Relaxed point defects in GeSe2 (Fdd2)

Each is one defect in a periodic cell, named by the atoms that it adds and removes. Nearby atoms may have rearranged, and its site needn't be the most stable one. Unless it was free, the lattice is the bulk crystal's, which may come from another functional.

Co in place of one Ge atom (CoGe17Se36, charge -2, atomic moments summing to 2.7 μB), relaxed in r2SCAN+rVV10:
54
Lattice="12.3823 0 0 6.1911 0 -10.7439 6.1911 11.8356 0" pbc="T T T"
Ge 10.865 8.577 -10.678
Ge 6.201 0.089 -10.574
Se 19.742 5.569 -10.174
Se 11.325 6.42 -9.876
Se 17.811 8.819 -9.429
Se 12.997 2.998 -9.275
Se 6.653 1.864 -9.185
Se 11.711 10.143 -9.125
Ge 10.67 2.651 -8.952
Ge 20.108 9.189 -8.973
Ge 9.203 5.942 -8.86
Se 20.487 11.409 -8.266
Se 10.243 0.509 -7.987
Se 16.119 2.868 -7.667
Se 14.708 8.991 -7.614
Se 8.679 7.756 -7.354
Se 9.883 4.237 -7.333
Ge 17.001 8.544 -7.229
Ge 13.848 3.215 -7.095
Ge 12.327 0.002 -6.997
Se 17.401 6.298 -6.617
Se 13.376 5.405 -6.325
Se 6.938 3.07 -6.015
Se 11.674 8.743 -5.729
Se 17.985 9.97 -5.597
Se 13.057 1.665 -5.457
Ge 4.677 2.624 -5.514
Ge 13.972 9.165 -5.368
Ge 15.465 5.85 -5.295
Se 4.281 0.371 -4.908
Se 14.467 11.342 -4.588
Se 10.028 2.671 -4.225
Se 16.162 4.09 -3.858
Se 8.605 9.007 -3.906
Ge 7.803 3.288 -3.819
Se 14.986 7.663 -3.82
Ge 6.2 0.049 -3.553
Ge 10.894 8.571 -3.487
Se 7.544 5.595 -3.345
Se 11.453 6.408 -2.702
Se 13.113 3.294 -2.317
Se 6.629 1.962 -2.224
Se 17.908 8.758 -2.147
Ge 10.952 2.624 -2.02
Se 11.803 10.187 -1.987
Ge 9.319 5.869 -1.781
Ge 7.797 9.197 -1.671
Se 10.577 0.38 -1.346
Se 8.304 11.338 -0.84
Se 9.617 3.927 -0.489
Se 3.748 2.747 -0.38
Se 14.79 9.05 -0.432
Se 8.665 7.53 -0.199
Co 13.862 3.323 -0.028

Co in place of one Ge atom (CoGe17Se36, atomic moments summing to 2.5 μB), loosely relaxed in r2SCAN+rVV10:
54
Lattice="12.3823 0 0 6.1911 0 -10.7439 6.1911 11.8356 0" pbc="T T T"
Ge 10.844 8.565 -10.737
Ge 24.714 11.818 -10.717
Se 11.34 6.406 -9.916
Se 19.699 5.261 -9.671
Se 17.828 8.735 -9.476
Se 6.522 1.899 -9.389
Se 13.083 3.109 -9.358
Se 11.635 10.155 -9.16
Ge 20.102 9.188 -9.023
Ge 10.788 2.787 -8.894
Ge 9.348 5.978 -8.7
Se 20.506 11.429 -8.394
Se 10.306 0.555 -8.277
Se 14.699 9.015 -7.678
Se 16.167 2.896 -7.613
Se 8.651 7.789 -7.333
Ge 16.981 8.554 -7.274
Se 10.051 4.281 -7.188
Ge 12.332 0.009 -7.146
Ge 13.891 3.284 -7.142
Se 17.44 6.344 -6.584
Se 13.413 5.434 -6.292
Se 6.933 3.051 -5.912
Se 11.657 8.741 -5.84
Se 17.962 10.042 -5.696
Se 12.962 1.713 -5.612
Ge 4.654 2.651 -5.427
Ge 13.94 9.199 -5.439
Ge 15.505 5.908 -5.281
Se 4.181 0.442 -4.742
Se 14.392 11.398 -4.708
Se 10.034 2.838 -4.128
Se 8.589 8.984 -3.955
Se 14.977 7.745 -3.863
Se 16.18 4.171 -3.8
Ge 7.75 3.268 -3.695
Ge 10.886 8.563 -3.605
Ge 12.369 11.829 -3.539
Se 7.311 5.476 -2.977
Se 11.324 6.369 -2.845
Se 13.229 3.024 -2.185
Se 17.91 8.732 -2.188
Se 6.734 1.806 -2.108
Se 11.825 10.073 -2.027
Ge 10.912 2.6 -1.938
Ge 9.297 5.829 -1.727
Ge 7.812 9.144 -1.72
Se 10.534 0.311 -1.486
Se 8.276 11.3 -0.885
Se 14.739 8.828 -0.468
Se 3.729 3.116 -0.344
Se 9.867 4.003 -0.315
Se 8.704 7.549 -0.193
Co 13.882 3.304 -0.02

Co in place of one Ge atom (CoGe17Se36, charge +2, atomic moments summing to 0.9 μB), relaxed in r2SCAN+rVV10:
54
Lattice="12.3823 0 0 6.1911 0 -10.7439 6.1911 11.8356 0" pbc="T T T"
Se 20.009 5.636 -10.684
Se 11.523 6.526 -9.911
Se 13.225 3.413 -9.669
Se 12.272 10.329 -9.599
Ge 11.037 2.585 -9.325
Se 6.821 1.867 -9.165
Se 17.954 8.787 -9.18
Ge 9.378 5.879 -9.061
Se 10.98 0.27 -8.94
Ge 20.242 9.108 -8.704
Se 9.688 3.867 -7.819
Se 16.248 2.629 -7.659
Se 20.876 11.167 -7.726
Se 14.837 8.969 -7.517
Ge 14.018 3.401 -7.42
Se 8.704 7.369 -7.341
Ge 12.503 0.095 -7.123
Se 13.936 5.715 -7.037
Ge 17.118 8.689 -6.959
Se 17.707 6.617 -5.983
Se 11.606 8.839 -5.978
Se 12.743 2.104 -5.885
Se 6.836 3.08 -5.677
Se 17.785 10.456 -5.501
Ge 4.534 2.627 -5.383
Ge 13.87 9.19 -5.366
Ge 15.519 6.023 -5.283
Se 14.335 11.379 -4.623
Se 4.089 0.491 -4.465
Se 8.457 9.361 -4.139
Se 15.768 4.103 -3.916
Se 9.886 2.842 -3.783
Se 14.636 7.626 -3.753
Ge 10.701 8.58 -3.805
Se 10.786 6.231 -3.57
Ge 7.551 3.155 -3.423
Ge 12.33 11.723 -3.422
Se 7.022 5.248 -2.474
Se 17.714 8.786 -2.378
Se 11.752 9.837 -2.082
Ge 7.623 9.086 -1.981
Se 6.765 1.556 -1.846
Se 12.856 2.101 -1.794
Ge 9.209 5.876 -1.839
Ge 10.519 2.684 -1.523
Se 3.823 2.602 -0.728
Se 8.786 7.736 -0.44
Se 10.01 0.743 -0.296
Se 14.822 9.15 -0.232
Se 7.898 10.923 -0.239
Co 12.249 0.547 -0.092
Se 10.175 4.532 -0.127
Ge 4.712 8.584 -0.12
Ge 14.064 3.292 -0.001

Bi in place of one Ge atom (BiGe17Se36, charge +1), loosely relaxed in r2SCAN+rVV10:
54
Lattice="12.3823 0 0 6.1911 0 -10.7439 6.1911 11.8356 0" pbc="T T T"
Se 19.779 5.533 -10.459
Ge 10.909 8.585 -10.541
Se 11.358 6.354 -9.956
Se 17.843 8.852 -9.533
Se 13.099 3.098 -9.311
Se 6.872 1.869 -9.048
Ge 10.805 2.616 -8.98
Ge 9.236 5.925 -8.98
Ge 20.115 9.199 -8.998
Se 11.607 10.115 -8.906
Se 20.616 11.373 -8.22
Se 10.358 0.464 -8.128
Se 14.696 9.123 -7.819
Se 9.683 4.109 -7.51
Se 16.139 2.805 -7.411
Se 8.532 7.59 -7.437
Ge 16.964 8.587 -7.348
Ge 13.844 3.279 -7.067
Ge 18.598 11.793 -7.044
Se 17.252 6.306 -6.803
Se 13.294 5.452 -6.309
Se 11.549 8.607 -5.891
Se 6.788 3.13 -5.793
Se 18.003 9.935 -5.681
Ge 13.822 9.244 -5.632
Se 12.965 1.704 -5.521
Ge 15.39 6.045 -5.355
Se 13.991 11.599 -5.331
Ge 4.516 2.825 -5.17
Se 10.1 3.178 -4.24
Se 4.071 0.816 -3.974
Se 14.976 7.963 -4.003
Se 8.607 8.924 -3.827
Ge 7.841 3.434 -3.731
Se 16.022 4.454 -3.696
Ge 6.238 0.003 -3.601
Ge 10.91 8.493 -3.629
Se 7.232 5.436 -2.715
Se 11.357 6.375 -2.671
Se 13.065 2.542 -2.171
Se 12.103 9.983 -2.187
Se 7.345 1.592 -1.975
Ge 10.7 2.638 -2.019
Se 18.015 9.048 -1.967
Se 9.486 0.532 -1.692
Ge 9.311 5.842 -1.596
Ge 7.989 9.108 -1.541
Se 3.852 2.765 -0.471
Se 8.755 11.066 -0.542
Se 14.839 8.923 -0.424
Se 9.973 4.001 -0.246
Bi 18.584 11.813 -0.129
Ge 13.931 3.225 -0.005
Se 8.637 7.417 0.001

Bi in place of one Ge atom (BiGe17Se36, charge -1), loosely relaxed in r2SCAN+rVV10:
54
Lattice="12.3823 0 0 6.1911 0 -10.7439 6.1911 11.8356 0" pbc="T T T"
Ge 19.98 3.22 -10.594
Ge 10.976 8.614 -10.593
Se 19.649 5.52 -10.17
Se 11.316 6.316 -10.16
Se 13.036 3.016 -9.465
Se 17.92 8.813 -9.465
Ge 10.759 2.622 -8.98
Ge 9.287 5.922 -8.963
Ge 20.198 9.205 -8.983
Se 6.866 1.784 -8.919
Se 11.715 10.05 -8.921
Se 10.334 0.446 -8.168
Se 20.614 11.386 -8.18
Se 16.155 2.798 -7.711
Se 14.803 9.032 -7.716
Se 9.848 4.184 -7.432
Se 8.725 7.652 -7.423
Ge 13.883 3.275 -7.267
Ge 17.074 8.558 -7.265
Ge 12.382 0 -7.05
Se 13.469 5.509 -6.603
Se 17.489 6.33 -6.583
Se 6.863 3.159 -5.896
Se 11.702 8.687 -5.894
Se 12.935 1.83 -5.624
Se 18.026 10.004 -5.624
Ge 4.594 2.606 -5.496
Ge 13.976 9.227 -5.503
Ge 15.473 5.919 -5.387
Se 4.186 0.354 -4.88
Se 14.378 11.481 -4.891
Se 9.911 2.902 -3.944
Se 15.95 4.092 -3.927
Se 14.987 7.741 -3.923
Se 8.662 8.932 -3.941
Ge 7.61 3.349 -3.664
Ge 10.961 8.486 -3.66
Ge 6.191 0.004 -3.642
Se 7.234 5.547 -2.88
Se 11.344 6.29 -2.87
Se 6.484 1.867 -2.195
Se 12.096 9.972 -2.2
Se 12.851 2.651 -1.99
Se 18.103 9.185 -1.99
Ge 9.286 5.919 -1.721
Ge 10.436 2.527 -1.649
Ge 8.133 9.307 -1.647
Se 9.614 0.583 -0.793
Se 8.959 11.249 -0.793
Se 3.694 2.859 -0.419
Se 14.881 8.967 -0.422
Bi 12.383 0.001 -0.208
Se 9.842 4.261 -0.152
Se 8.723 7.571 -0.148

Bi in place of one Ge atom (BiGe17Se36, atomic moments summing to 0.6 μB), relaxed in r2SCAN+rVV10:
54
Lattice="12.3823 0 0 6.1911 0 -10.7439 6.1911 11.8356 0" pbc="T T T"
Ge 20.035 3.246 -10.629
Ge 10.927 8.586 -10.629
Se 19.645 5.521 -10.157
Se 11.316 6.315 -10.141
Se 13.056 3.056 -9.47
Se 17.902 8.773 -9.46
Se 6.885 1.79 -8.963
Ge 10.782 2.622 -9.005
Ge 9.287 5.909 -8.951
Ge 20.174 9.214 -8.998
Se 11.696 10.042 -8.964
Se 10.347 0.441 -8.214
Se 20.612 11.396 -8.211
Se 16.167 2.798 -7.685
Se 14.789 9.034 -7.69
Se 9.839 4.151 -7.443
Se 8.727 7.667 -7.448
Ge 13.89 3.28 -7.263
Ge 17.063 8.55 -7.253
Ge 18.574 11.834 -7.073
Se 13.474 5.506 -6.588
Se 17.489 6.328 -6.565
Se 6.872 3.109 -5.856
Se 11.691 8.741 -5.86
Se 12.945 1.815 -5.637
Se 18.008 10.021 -5.633
Ge 4.589 2.626 -5.464
Ge 13.978 9.206 -5.471
Ge 15.471 5.93 -5.371
Se 4.161 0.422 -4.716
Se 14.406 11.412 -4.729
Se 9.97 2.955 -4.006
Se 8.605 8.88 -4.003
Se 15.956 4.113 -3.91
Se 14.975 7.731 -3.892
Ge 6.192 0.001 -3.567
Ge 7.667 3.334 -3.646
Ge 10.909 8.506 -3.645
Se 7.233 5.516 -2.862
Se 11.344 6.327 -2.853
Se 6.72 1.792 -2.077
Se 11.865 10.045 -2.077
Se 12.942 2.671 -2.035
Se 18.011 9.165 -2.039
Ge 10.558 2.616 -1.737
Ge 9.286 5.919 -1.72
Ge 8.01 9.216 -1.734
Se 9.724 0.606 -0.92
Se 8.843 11.226 -0.919
Se 3.739 2.854 -0.457
Se 14.84 8.972 -0.447
Bi 12.38 0.001 -0.166
Se 9.881 4.247 -0.171
Se 8.692 7.587 -0.167

Sc in place of one Ge atom (Ge17ScSe36, charge -1), loosely relaxed in r2SCAN+rVV10:
54
Lattice="12.3823 0 0 6.1911 0 -10.7439 6.1911 11.8356 0" pbc="T T T"
Ge 20 3.112 -10.529
Ge 10.955 8.717 -10.535
Se 19.633 5.435 -10.167
Se 11.325 6.396 -10.167
Se 13.076 3.015 -9.48
Se 17.881 8.816 -9.476
Se 6.84 1.598 -8.989
Ge 10.798 2.629 -8.991
Ge 9.287 5.919 -9
Ge 20.16 9.202 -8.99
Se 11.734 10.229 -8.993
Se 10.345 0.457 -8.186
Se 20.612 11.375 -8.184
Se 16.193 2.782 -7.722
Se 14.765 9.048 -7.721
Se 9.895 4.204 -7.451
Se 8.679 7.63 -7.447
Ge 13.92 3.271 -7.28
Ge 17.038 8.565 -7.275
Ge 12.382 0 -7.057
Se 13.481 5.501 -6.617
Se 17.479 6.341 -6.595
Se 6.903 3.136 -5.881
Se 11.665 8.713 -5.885
Se 12.944 1.835 -5.642
Se 18.008 10.005 -5.636
Ge 4.622 2.614 -5.502
Ge 13.948 9.222 -5.501
Ge 15.473 5.92 -5.391
Se 4.197 0.373 -4.862
Se 14.382 11.458 -4.852
Se 9.967 2.9 -3.94
Se 15.964 4.094 -3.936
Se 14.973 7.738 -3.928
Se 8.605 8.929 -3.943
Ge 7.659 3.322 -3.653
Ge 10.913 8.513 -3.655
Ge 6.191 -0.001 -3.621
Se 7.243 5.497 -2.829
Se 11.334 6.34 -2.827
Se 6.547 1.845 -2.171
Se 12.022 9.99 -2.17
Se 12.909 2.412 -1.929
Se 18.043 9.422 -1.935
Ge 10.51 2.504 -1.651
Ge 9.287 5.921 -1.692
Ge 8.059 9.33 -1.656
Se 9.797 0.523 -0.792
Se 8.774 11.313 -0.804
Se 3.716 2.866 -0.416
Se 14.855 8.963 -0.417
Sc 12.383 0.001 -0.316
Se 9.939 4.256 -0.15
Se 8.636 7.586 -0.149

Sc in place of one Ge atom (Ge17ScSe36, charge +1), loosely relaxed in r2SCAN+rVV10:
54
Lattice="12.3823 0 0 6.1911 0 -10.7439 6.1911 11.8356 0" pbc="T T T"
Ge 18.506 0.142 -10.622
Ge 11.062 8.652 -10.435
Se 17.85 8.631 -9.531
Se 13.076 3.177 -9.435
Se 6.639 1.928 -9.198
Se 11.936 6.806 -9.228
Ge 10.793 2.723 -9.03
Se 11.578 10.425 -8.99
Ge 20.085 9.068 -8.906
Se 10.334 0.452 -8.616
Ge 9.796 6.068 -8.636
Se 20.531 11.329 -8.429
Se 14.642 9.035 -7.748
Se 16.08 2.774 -7.582
Ge 16.903 8.491 -7.351
Se 9.866 4.114 -7.339
Se 8.441 7.458 -7.296
Ge 18.473 11.776 -7.306
Ge 13.809 3.247 -7.172
Se 17.315 6.268 -6.673
Se 13.311 5.36 -6.231
Se 11.582 8.695 -5.862
Se 12.732 1.674 -5.757
Se 6.8 3.083 -5.751
Se 17.931 9.991 -5.82
Ge 13.87 9.199 -5.508
Ge 4.521 2.604 -5.366
Ge 15.424 5.879 -5.294
Se 14.261 11.416 -4.798
Se 4.056 0.403 -4.653
Se 9.82 2.853 -4.106
Se 14.971 7.78 -3.938
Se 8.52 8.95 -3.928
Se 16.096 4.182 -3.77
Ge 10.828 8.524 -3.628
Ge 7.569 3.221 -3.514
Ge 12.289 11.781 -3.523
Se 11.272 6.282 -2.999
Se 13.116 2.909 -2.488
Se 7.228 5.327 -2.485
Se 6.626 1.675 -1.986
Ge 10.865 2.501 -2.041
Se 17.92 8.685 -1.951
Se 11.846 9.968 -2.049
Ge 7.835 9.174 -1.674
Ge 9.39 5.822 -1.646
Se 10.43 0.32 -1.331
Se 8.225 11.347 -0.834
Se 3.493 3.239 -0.363
Se 14.907 8.565 -0.258
Se 10.24 4.043 -0.208
Se 15.178 5.624 -0.209
Se 8.853 7.612 -0.169
Sc 13.104 3.828 -0.139

Sc in place of one Ge atom (Ge17ScSe36, atomic moments summing to 0.6 μB), loosely relaxed in r2SCAN+rVV10:
54
Lattice="12.3823 0 0 6.1911 0 -10.7439 6.1911 11.8356 0" pbc="T T T"
Ge 20.065 3.173 -10.571
Ge 10.949 8.778 -10.62
Se 11.285 6.454 -10.283
Se 19.636 5.467 -10.157
Se 13.14 3.084 -9.491
Se 17.904 8.846 -9.468
Se 6.893 1.658 -9.022
Ge 10.861 2.661 -9.023
Ge 9.304 5.944 -9.022
Ge 20.179 9.243 -8.986
Se 11.726 10.266 -9.04
Se 10.401 0.46 -8.302
Se 20.661 11.37 -8.073
Se 14.768 9.018 -7.749
Se 16.224 2.775 -7.637
Se 9.918 4.222 -7.489
Se 8.729 7.662 -7.479
Ge 13.943 3.293 -7.27
Ge 17.044 8.567 -7.275
Ge 12.374 0.026 -7.061
Se 13.519 5.527 -6.622
Se 17.512 6.341 -6.612
Se 11.678 8.643 -6.01
Se 12.894 1.88 -5.653
Se 6.871 3.063 -5.721
Se 17.919 10.064 -5.634
Ge 13.932 9.189 -5.538
Ge 4.57 2.61 -5.39
Ge 15.509 5.951 -5.392
Se 14.25 11.455 -4.943
Se 4.061 0.413 -4.647
Se 8.556 9.004 -4.067
Se 15.019 7.78 -3.952
Se 15.92 4.146 -3.888
Ge 10.843 8.433 -3.816
Se 9.893 2.773 -3.731
Ge 12.316 11.723 -3.595
Ge 7.572 3.178 -3.466
Se 11.027 6.148 -3.261
Se 7.098 5.303 -2.562
Se 12.013 9.779 -2.261
Se 6.593 1.586 -1.998
Se 18.032 9.548 -1.999
Se 12.909 2.438 -1.931
Ge 8.06 9.393 -1.779
Ge 9.235 5.886 -1.721
Ge 10.559 2.612 -1.454
Se 8.796 11.359 -0.852
Se 3.772 2.926 -0.454
Se 9.853 0.644 -0.438
Se 14.851 9.109 -0.449
Sc 12.49 0.034 -0.296
Se 8.729 7.681 -0.286
Se 10.038 4.424 -0.036
